Relaxed crystal structures

Ac2O2Se (P-3m1), relaxed in r2SCAN:
{"group": "P-3m1", "cell": {"a": 4.244, "c": 7.423}, "sites": [["Ac", "2d", "1/3", "2/3", 0.2869], ["Se", "1a", 0, 0, 0], ["O", "2d", "1/3", "2/3", 0.6232]]}

CaMg2P2 (P-3m1), no spin, relaxed in r2SCAN:
{"group": "P-3m1", "cell": {"a": 4.232, "c": 6.948}, "sites": [["P", "2d", "1/3", "2/3", 0.2536], ["Ca", "1a", 0, 0, 0], ["Mg", "2d", "1/3", "2/3", 0.6348]]}

Cd3P2 (P-3m1), no spin, relaxed in r2SCAN:
{"group": "P-3m1", "cell": {"a": 4.229, "c": 6.928}, "sites": [["P", "2d", "1/3", "2/3", 0.227], ["Cd", "1a", 0, 0, 0], ["Cd", "2d", "1/3", "2/3", 0.6345]]}

Mg2MnAs2 (P-3m1), relaxed in r2SCAN:
{"group": "P-3m1", "cell": {"a": 4.252, "c": 6.619}, "sites": [["As", "2d", "1/3", "2/3", 0.2277], ["Mn", "1a", 0, 0, 0], ["Mg", "2d", "1/3", "2/3", 0.6455]]}
